Relaxed structures: Im-3m Li(100) on P21/c Pd7Se2(001)

5 cells of Li(100) on 2 of Pd7Se2(001), with [02-1] along [1-10]; the film is strained by +1.4% and −2.3% in the plane and +1.1% along its normal. The learned potential PET-MAD placed the film on the substrate, for up to three pairs of terminations. DFT then relaxed up to 6 Å on each side of the interface, with the rest of the substrate held and the rest of the film rigid, and the same atoms of each slab alone.

The interface (Li35Pd42Se12), relaxed in r2SCAN+rVV10:
89
Lattice="5.3641 5.5676 0 -5.3641 5.5676 0 0 0 38.4" pbc="T T F"
Se -1.021 6.302 7.033
Se 4.343 6.302 7.033
Pd 0.04 2.848 7.75
Pd 0.04 8.415 7.75
Pd -2.639 7.616 8.229
Pd 2.725 7.616 8.229
Pd -4.539 5.574 8.41
Pd 0.826 5.574 8.41
Pd -1.811 4.781 8.895
Pd 3.553 4.781 8.895
Se 1.523 3.588 9.72
Se 1.523 9.156 9.72
Pd -0.546 1.934 10.183
Pd -0.546 7.502 10.183
Pd -3.227 6.509 10.679
Pd 2.137 6.509 10.679
Pd -0.067 4.821 11.185
Pd -0.067 10.389 11.185
Pd -2.398 3.422 11.781
Pd 2.966 3.422 11.781
Se -1.459 6.56 12.37
Se 3.905 6.56 12.37
Pd 0.531 2.441 12.629
Pd 0.531 8.008 12.629
Pd -3.524 5.489 13.181
Pd 1.84 5.489 13.181
Pd -0.842 4.734 13.982
Pd 4.522 4.734 13.982
Pd -2.151 7.783 14.534
Pd 3.213 7.783 14.534
Se 1.223 3.664 14.794
Se 1.223 9.232 14.794
Pd 0.38 1.262 15.251
Pd 0.335 6.833 15.256
Pd -2.739 5.365 16.046
Pd 2.618 5.446 16.009
Pd -0.652 9.074 16.44
Pd -0.689 3.464 16.599
Pd 2.016 2.875 16.948
Pd 2.08 8.193 17.005
Se 4.593 6.091 17.254
Se -0.431 5.825 17.351
Pd -4.418 4.789 18.329
Pd -2.316 6.688 18.53
Pd 3.598 3.963 18.833
Pd 0.322 1.907 18.931
Pd 0.297 7.544 18.979
Pd -1.887 3.923 19.074
Pd 0.854 4.664 19.07
Pd 2.958 6.644 19.097
Li -3.385 5.973 20.536
Se 1.514 9.075 20.6
Pd 4.979 5.341 20.795
Li -1.557 7.998 20.769
Se 1.349 2.924 20.942
Li -1.176 2.414 20.968
Li 2.668 4.886 20.973
Pd -0.949 5.615 21.061
Li 1.195 6.818 21.279
Li -2.554 4.224 22.641
Li -0.035 9.062 22.628
Li 0.473 4.438 22.702
Li -3.821 7.052 22.888
Li 4.065 6.124 23.029
Li -1.16 6.361 23.886
Li 1.748 7.284 24.444
Li 2.856 3.89 24.484
Li -0.474 2.803 24.767
Li -4.631 5.065 24.809
Li -2.52 3.946 26.252
Li 0.698 5.059 26.252
Li 3.917 6.173 26.252
Li -3.593 7.286 26.252
Li -0.375 8.4 26.252
Li -0.374 2.834 27.953
Li 2.844 3.947 27.953
Li -4.665 5.061 27.953
Li -1.447 6.174 27.953
Li 1.772 7.288 27.953
Li -2.522 3.952 29.651
Li 0.697 5.065 29.651
Li 3.915 6.179 29.651
Li -3.594 7.292 29.651
Li -0.376 8.406 29.651
Li -0.376 2.838 31.517
Li 2.843 3.952 31.517
Li -4.667 5.065 31.517
Li -1.448 6.179 31.517
Li 1.77 7.292 31.517

The strained slab of Im-3m Li(100) alone (Li35), relaxed in r2SCAN+rVV10:
35
Lattice="5.3641 5.5676 0 -5.3641 5.5676 0 0 0 24" pbc="T T F"
Li -0.346 2.832 6.502
Li 2.873 3.946 6.498
Li -4.638 5.061 6.503
Li -1.419 6.17 6.501
Li 1.798 7.288 6.498
Li -2.492 3.942 8.489
Li 0.728 5.057 8.488
Li 3.942 6.171 8.489
Li -3.563 7.286 8.489
Li -0.347 8.397 8.488
Li -0.346 2.827 10.315
Li 2.872 3.941 10.317
Li -4.638 5.055 10.314
Li -1.419 6.167 10.315
Li 1.798 7.281 10.317
Li -2.492 3.938 11.997
Li 0.726 5.051 11.997
Li 3.945 6.165 11.997
Li -3.565 7.278 11.997
Li -0.347 8.392 11.997
Li -0.346 2.826 13.698
Li 2.873 3.939 13.698
Li -4.637 5.053 13.698
Li -1.419 6.166 13.698
Li 1.8 7.28 13.698
Li -2.494 3.944 15.396
Li 0.725 5.057 15.396
Li 3.943 6.171 15.396
Li -3.566 7.284 15.396
Li -0.348 8.398 15.396
Li -0.347 2.83 17.262
Li 2.871 3.944 17.262
Li -4.639 5.057 17.262
Li -1.42 6.171 17.262
Li 1.798 7.284 17.262
